Relaxed point defects in GaSb2Al3As2 (P-4m2)

Each is one defect in a periodic cell, named by the atoms that it adds and removes. Nearby atoms may have rearranged, and its site needn't be the most stable one. Unless it was free, the lattice is the bulk crystal's, which may come from another functional.

One interstitial H atom (Al24As16Ga8HSb16, charge +1), loosely relaxed in HSE06:
65
Lattice="-8.3539 -8.3539 0 8.3539 -8.3539 0 0 -8.3539 11.7558" pbc="T T T"
Ga -4.201 -12.504 0.01
Ga 4.159 -12.496 0.017
Ga -4.196 -8.348 0.017
Ga -0.031 -8.333 0.009
Ga 4.152 -8.34 0.01
Ga -0.029 -4.159 0.007
Sb -0.298 -14.599 1.369
Sb -4.192 -10.426 1.582
Sb -0.033 -10.422 1.575
Sb 4.162 -10.417 1.582
Sb -4.117 -6.245 1.573
Sb 0.011 -6.245 1.569
Sb 4.215 -6.245 1.572
Sb -0.033 -2.069 1.575
H 1.41 -14.606 1.811
Al -6.287 -10.436 3.143
Al 2.068 -10.408 3.143
Al -2.11 -10.417 3.171
Al 6.244 -10.425 3.171
Al -2.048 -6.244 3.193
Al 2.099 -6.245 3.157
Al -2.127 -14.597 3.289
Al 2.306 -14.598 3.347
As 2.052 -16.717 4.545
As -6.29 -12.511 4.519
As 2.052 -12.48 4.546
As 6.249 -12.505 4.54
As -2.104 -8.337 4.54
As 2.064 -8.332 4.518
As -2.107 -16.707 4.564
As -2.108 -12.489 4.565
Al -0.013 -20.862 5.891
Al -0.025 -16.684 5.924
Al 4.165 -16.692 5.895
Al -4.217 -12.511 5.893
Al -0.025 -12.513 5.925
Al 4.165 -12.505 5.896
Al -0.012 -8.335 5.89
Al 4.137 -8.332 5.892
As -4.204 -14.599 7.245
As 4.146 -14.599 7.236
As -4.212 -10.428 7.238
As 4.142 -10.415 7.238
As -0.018 -6.245 7.241
As -0.009 -18.779 7.254
As -0.021 -14.599 7.268
As -0.009 -10.418 7.255
Al -2.117 -18.752 8.581
Al 2.075 -18.772 8.626
Al -6.289 -14.599 8.604
Al -2.119 -14.6 8.618
Al 2.073 -14.599 8.623
Al 6.243 -14.6 8.586
Al -2.117 -10.446 8.582
Al 2.076 -10.424 8.626
Sb -2.163 -20.844 10.142
Sb 6.189 -16.708 10.143
Sb 2.075 -20.873 10.201
Sb -6.28 -16.678 10.202
Sb -2.117 -16.688 10.199
Sb 2.06 -16.685 10.211
Sb -2.117 -12.511 10.199
Sb 2.063 -12.513 10.21
Ga -0.069 -20.774 11.664
Ga -0.069 -8.425 11.666

One interstitial H atom (Al24As16Ga8HSb16, charge -1), relaxed in HSE06:
65
Lattice="-8.3539 -8.3539 0 8.3539 -8.3539 0 0 -8.3539 11.7558" pbc="T T T"
Ga -4.193 -8.289 0.071
Ga 4.19 -8.286 0.076
Ga -4.194 -4.244 0.071
Ga 4.191 -4.247 0.075
Sb 0.002 -14.62 1.313
Sb -0.006 -10.453 1.54
Sb -0.006 -2.08 1.541
Sb -4.178 -10.442 1.556
Sb 4.177 -10.445 1.556
Sb -0.001 -6.266 1.563
Sb -4.369 -6.266 1.718
Sb 4.374 -6.266 1.727
Al -6.27 -10.459 3.139
Al 6.264 -10.462 3.146
Al -2.09 -10.425 3.145
Al 2.085 -10.428 3.138
Al -2.133 -6.266 3.111
Al 2.133 -6.266 3.111
Al -1.654 -14.618 3.338
Al 1.666 -14.619 3.327
H -0.014 -14.623 4.233
As -2.084 -16.762 4.533
As 2.075 -16.761 4.528
As -6.285 -12.543 4.503
As -2.085 -12.477 4.535
As 2.076 -12.478 4.53
As 6.275 -12.546 4.508
As -2.079 -8.341 4.507
As 2.069 -8.344 4.502
Al -4.186 -12.532 5.849
Al 4.179 -12.53 5.849
Al -4.175 -8.356 5.847
Al 4.168 -8.355 5.847
Al 0 -20.877 5.887
Al -0.002 -16.701 5.884
Al -0.002 -12.539 5.885
Al 0 -8.365 5.887
As -4.167 -14.621 7.213
As 4.166 -14.621 7.212
As -4.178 -10.446 7.206
As 4.176 -10.439 7.206
As 0.003 -6.267 7.234
As 0.001 -18.793 7.264
As 0.002 -14.62 7.27
As 0.001 -10.448 7.265
Al -2.111 -18.779 8.594
Al 2.114 -18.779 8.598
Al -6.251 -14.622 8.587
Al -2.089 -14.621 8.615
Al 2.096 -14.621 8.618
Al 6.258 -14.621 8.583
Al -2.111 -10.462 8.596
Al 2.114 -10.463 8.599
Sb -2.145 -20.875 10.156
Sb 2.136 -20.873 10.159
Sb -6.218 -16.723 10.16
Sb -2.122 -16.703 10.212
Sb 2.117 -16.701 10.216
Sb 6.209 -16.72 10.158
Sb -2.123 -12.539 10.212
Sb 2.117 -12.54 10.216
Ga -0.003 -20.832 11.632
Ga -0.003 -8.408 11.634
Ga -0.002 -16.703 11.744
Ga -0.003 -12.538 11.743
